Computed properties of CuGePO (R3m)

CuGePO was built from CuGePS (R3m; itself a constructed crystal) by replacing S by O.

Structure relaxed by r2SCAN in our DFT code. Relaxed separately: the hybrid HSE06 (our DFT code), PBEsol (our DFT code) and r2SCAN+SOC (our DFT code).

Computing times, on virtual CPUs of a shared AMD EPYC server
Method | k-points | One run
r2SCAN (our DFT code) | 11×11×11 | 61 s on 1 CPU
PBEsol (our DFT code) | 11×11×11 | 41 s on 1 CPU
r2SCAN+SOC (our DFT code) | 11×11×11 | 1.7 min on 1 CPU
HSE06 (our DFT code) | 10×10×10 | 48 s on 6 CPUs
RPA@r2SCAN (VASP) | n/a | not given
One run is the wall time to compute the 4-atom cell from scratch, at fixed geometry with those k-points, plus any analysis of its bands, orbitals and charges, which differs between methods. The RPA's time for a cell covers about twenty starts of its program, on the primitive cell and several k-meshes, which count as one run.

A machine-learned potential finds that this structure, once disturbed, distorts and gains at least 19 meV per atom. The formation energy's elemental references include orthorhombic P.

Band gap (eV): r2SCAN gives 0.56, HSE06 gives 1.70, PBEsol gives 0.05, r2SCAN+SOC gives 0.53
Formation energy (eV/atom): r2SCAN gives −0.486, HSE06 gives −0.481, PBEsol gives −0.425
Volume per atom (Å³): r2SCAN gives 15.73, HSE06 gives 16.02, PBEsol gives 15.47, r2SCAN+SOC gives 15.73
Bulk modulus (GPa): PBEsol gives 90
Harmonic-mean electron mass (m_e): r2SCAN gives 0.195, HSE06 gives 0.254, r2SCAN+SOC gives 0.194
Harmonic-mean hole mass (m_e): r2SCAN gives 0.44, HSE06 gives 0.38, r2SCAN+SOC gives 0.51

In r2SCAN the gap is direct; the valence edge is mainly Cu d and O p.

At 0 K, r2SCAN finds no imaginary vibration at the zone centre. The RPA's numerical error is about 5 meV per atom in a crystal with a clear gap and 15 in one without, or at times three times that, so it doesn't resolve smaller differences. In RPA@r2SCAN (VASP), at the r2SCAN geometry, this crystal's formation energy from the elements is −0.527 eV/atom.

The crystal is trigonal (R3m). Its primitive cell in fractional coordinates:
a, b, c = 3.564, 3.564, 6.08 Å; α, β, γ = 107.04°, 107.04°, 60°
P 0.1228 0.1228 0.3685
O 0.62 0.62 0.8601
Cu 0.9972 0.9972 0.9915
Ge 0.517 0.517 0.5511

Cu has 3 O at 2.19 and 1 P at 2.16 Å; Ge has 1 O at 1.77 and 3 P at 2.31 Å.